Relaxed structures: Fm-3m Pd(111) on Fdd2 PdF4(100)

4 cells of Pd(111) on 1 of PdF4(100), with [10-1] along [01-1]; the film is strained by +1.4% and −1.1% in the plane and +0.1% along its normal. The learned potential PET-MAD placed the film on the substrate, for up to three pairs of terminations. DFT then relaxed up to 6 Å on each side of the interface, with the rest of the substrate held and the rest of the film rigid, and the same atoms of each slab alone.

The interface (F40Pd34), relaxed in r2SCAN+rVV10:
74
Lattice="5.4834 0 0 2.6379 4.8072 0 0 0 50.4" pbc="T T F"
F 3.426 1.442 7.026
F 4.721 3.71 7.367
Pd 4.273 2.283 8.433
F 2.721 3.004 9.105
F 4.053 0.612 9.53
F 1.327 0.597 9.689
F 5.388 3.046 9.884
Pd 2.699 0.015 10.783
F 2.749 1.612 11.711
F 6.821 4.039 11.89
F 5.502 1.573 12.043
F 4.069 4.036 12.032
Pd 5.441 0.071 13.104
F 4.078 0.738 14.166
F 2.622 3.173 14.164
F 1.303 0.769 14.318
F 5.397 3.142 14.317
Pd 6.76 2.475 15.379
F 2.759 1.631 16.439
F 6.831 3.991 16.441
F 5.501 1.631 16.593
F 4.09 3.991 16.592
Pd 4.018 2.475 17.654
F 4.045 0.769 18.714
F 2.655 3.142 18.715
F 1.336 0.738 18.867
F 5.364 3.173 18.868
Pd 2.699 0.071 19.929
F 2.771 1.587 20.991
F 6.82 4.035 20.989
F 5.512 1.587 21.142
F 4.078 4.035 21.143
Pd 5.441 0.071 22.204
F 4.078 0.738 23.265
F 2.622 3.173 23.264
F 1.303 0.769 23.418
F 5.397 3.142 23.417
Pd 6.753 2.46 24.472
F 2.689 1.54 25.546
F 6.722 3.943 25.586
F 5.48 1.647 25.658
F 3.825 3.969 25.791
Pd 3.992 2.41 26.768
F 4.504 0.772 27.829
F 2.464 2.799 27.958
F 5.13 3.421 28.034
Pd 6.776 4.045 29.002
F 3.017 0.357 30.214
F 6.503 2.558 30.243
F 2.826 4.599 30.205
Pd 0.281 0.147 32.227
Pd 4.331 2.565 32.232
Pd 3.003 0.187 32.258
Pd 1.582 2.553 32.26
Pd 1.637 0.953 34.469
Pd 4.394 0.959 34.48
Pd 2.961 3.35 34.476
Pd 5.702 3.37 34.489
Pd 3.038 1.772 36.71
Pd 5.783 1.774 36.713
Pd 4.357 4.18 36.71
Pd 7.102 4.178 36.7
Pd 0.363 0.187 38.944
Pd 3.104 0.187 38.944
Pd 1.682 2.59 38.944
Pd 4.423 2.59 38.944
Pd 1.727 0.991 41.17
Pd 4.469 0.991 41.17
Pd 3.047 3.395 41.17
Pd 5.788 3.395 41.17
Pd 3.086 1.797 43.424
Pd 5.828 1.797 43.424
Pd 4.405 4.201 43.424
Pd 7.147 4.201 43.424

The strained slab of Fm-3m Pd(111) alone (Pd24), relaxed in r2SCAN+rVV10:
24
Lattice="5.4834 0 0 2.6379 4.8072 0 0 0 25.6" pbc="T T F"
Pd 0.301 0.12 7.21
Pd 3.042 0.12 7.212
Pd 1.618 2.525 7.211
Pd 4.361 2.521 7.211
Pd 1.684 0.949 9.464
Pd 4.427 0.947 9.464
Pd 3.005 3.352 9.463
Pd 5.746 3.352 9.465
Pd 3.073 1.774 11.685
Pd 5.814 1.775 11.686
Pd 4.392 4.178 11.685
Pd 7.134 4.177 11.686
Pd 0.399 0.194 13.91
Pd 3.14 0.194 13.91
Pd 1.718 2.598 13.91
Pd 4.459 2.598 13.91
Pd 1.764 0.999 16.136
Pd 4.505 0.999 16.136
Pd 3.083 3.402 16.136
Pd 5.824 3.402 16.136
Pd 3.122 1.804 18.39
Pd 5.864 1.804 18.39
Pd 4.441 4.208 18.39
Pd 7.183 4.208 18.39
